Relaxed structures: NaLi2LaBi2

One point defect at a time was put into NaLi2LaBi2: Li vacancy; Na vacancy; Bi vacancy. The perfect cell has 24 atoms. Its lattice was held, and the atoms relaxed.

A neutral Li vacancy in NaLi2LaBi2 (C2/m), 24-atom cell, relaxed in r2SCAN:
23
Lattice="-4.8193 0.0001 -7.7595 4.8193 0.0001 -7.7595 4.8193 -8.3475 0.0001" pbc="T T T"
La 4.819 -8.331 -11.656
La 2.439 -4.176 -11.66
Bi 0 -5.561 -9.841
Bi 4.819 -5.556 -9.69
Bi -2.415 -1.402 -9.704
Bi 2.415 -1.402 -9.704
Li 0 -2.762 -9.052
Li 2.428 -6.97 -9.05
Li 7.211 -6.97 -9.05
Li 4.819 -2.781 -8.829
Na 4.819 -8.343 -7.729
Na 0 -8.059 -7.667
Na -2.169 -4.318 -7.674
Na 2.169 -4.318 -7.674
Li -2.426 -1.396 -6.582
Li 2.426 -1.396 -6.582
Li 4.819 -5.549 -6.549
Bi 2.421 -6.966 -5.796
Bi 7.217 -6.966 -5.796
Bi 0 -2.761 -5.818
Bi 4.819 -2.775 -5.801
La 2.381 -4.176 -3.9
La 0 -0.015 -3.894

A neutral Li vacancy in NaLi2LaBi2 (C2/m), 24-atom cell, relaxed in PBEsol:
23
Lattice="-4.786 0.0011 -7.6215 4.786 0.0011 -7.6215 4.786 -8.2902 0.0011" pbc="T T T"
La 4.786 -8.274 -11.44
La 2.424 -4.143 -11.448
Bi 0 -5.522 -9.698
Bi -2.401 -1.391 -9.551
Bi 2.401 -1.391 -9.551
Bi 4.786 -5.514 -9.531
Li 2.407 -6.919 -8.917
Li 7.165 -6.919 -8.917
Li 0 -2.746 -8.914
Li 4.786 -2.759 -8.697
Na 4.786 -8.283 -7.59
Na 0 -8.022 -7.538
Na -2.175 -4.279 -7.546
Na 2.175 -4.279 -7.546
Li 4.786 -5.514 -6.39
Li -2.408 -1.384 -6.432
Li 2.408 -1.384 -6.432
Bi 2.394 -6.913 -5.667
Bi 7.178 -6.913 -5.667
Bi 0 -2.754 -5.699
Bi 4.786 -2.756 -5.67
La 2.362 -4.144 -3.827
La 0 -0.018 -3.822

A neutral Na vacancy in NaLi2LaBi2 (C2/m), 24-atom cell, relaxed in r2SCAN:
{"group": "C2/m", "cell": {"a": 15.519, "b": 9.639, "c": 11.397, "beta": 132.91}, "sites": [["Bi", "4i", 0.204, 0.5, 0.6641], ["Bi", "4i", 0.2113, 0, 0.6674], ["Bi", "8j", 0.0439, 0.2523, 0.832], ["La", "4h", 0, 0.2474, 0.5], ["La", "4i", 0.248, 0, 0.9986], ["Li", "4i", 0.0854, 0.5, 0.3335], ["Li", "4i", 0.0866, 0, 0.3103], ["Li", "8j", 0.1469, 0.233, 0.1554], ["Na", "2b", 0, 0.5, 0], ["Na", "4f", 0.25, 0.25, 0.5]]}

A neutral Na vacancy in NaLi2LaBi2 (C2/m), 24-atom cell, relaxed in PBEsol:
{"group": "C2/m", "cell": {"a": 15.243, "b": 9.572, "c": 11.26, "beta": 132.58}, "sites": [["Bi", "4i", 0.2023, 0.5, 0.6645], ["Bi", "4i", 0.2102, 0, 0.6674], ["Bi", "8j", 0.0455, 0.252, 0.8322], ["La", "4h", 0, 0.2471, 0.5], ["La", "4i", 0.2479, 0, 0.9985], ["Li", "4i", 0.0832, 0.5, 0.3336], ["Li", "4i", 0.0858, 0, 0.3118], ["Li", "8j", 0.1489, 0.2341, 0.1562], ["Na", "2b", 0, 0.5, 0], ["Na", "4f", 0.25, 0.25, 0.5]]}

A neutral Bi vacancy in NaLi2LaBi2 (C2/m), 24-atom cell, spin-polarized, relaxed in r2SCAN:
23
Lattice="-4.8193 0.0001 -7.7595 4.8193 0.0001 -7.7595 4.8193 -8.3475 0.0001" pbc="T T T"
La 2.349 -4.142 -11.671
La 0 -0.071 -11.688
Bi 0 -5.554 -9.698
Bi -2.396 -1.394 -9.704
Bi 2.396 -1.394 -9.704
Li 2.427 -6.949 -9.002
Li 7.212 -6.949 -9.002
Li 0 -2.781 -8.965
Li 4.819 -2.784 -9.003
Na 0 -8.328 -7.769
Na -2.396 -4.181 -7.752
Na 2.396 -4.181 -7.752
Na 0 -0.002 -7.745
Li 0 -5.563 -6.499
Li -2.394 -1.388 -6.542
Li 2.394 -1.388 -6.542
Li 4.819 -5.58 -6.417
Bi 4.819 -2.797 -5.856
Bi 2.409 -6.948 -5.816
Bi 7.23 -6.948 -5.816
Bi 0 -2.799 -5.778
La 4.819 -8.343 -3.855
La 2.471 -4.142 -3.912

A neutral Bi vacancy in NaLi2LaBi2 (C2/m), 24-atom cell, spin-polarized, relaxed in PBEsol:
23
Lattice="-4.786 0.0011 -7.6215 4.786 0.0011 -7.6215 4.786 -8.2902 0.0011" pbc="T T T"
La 2.311 -4.099 -11.469
La 0 -0.094 -11.488
Bi 0 -5.512 -9.545
Bi -2.378 -1.381 -9.547
Bi 2.378 -1.381 -9.547
Li 2.416 -6.894 -8.874
Li 7.156 -6.894 -8.874
Li 4.786 -2.792 -8.912
Li 0 -2.76 -8.835
Na 4.786 -8.284 -7.608
Na -2.383 -4.151 -7.619
Na 2.383 -4.151 -7.619
Li 0 -5.524 -6.361
Li -2.369 -1.373 -6.387
Li 2.369 -1.373 -6.387
Li 4.786 -5.547 -6.267
Bi 4.786 -2.771 -5.754
Bi 2.382 -6.895 -5.664
Bi 7.19 -6.895 -5.664
Bi 0 -2.786 -5.64
La 2.475 -4.1 -3.848
La 0 0 -3.79
Na 4.786 -8.28 -0.018
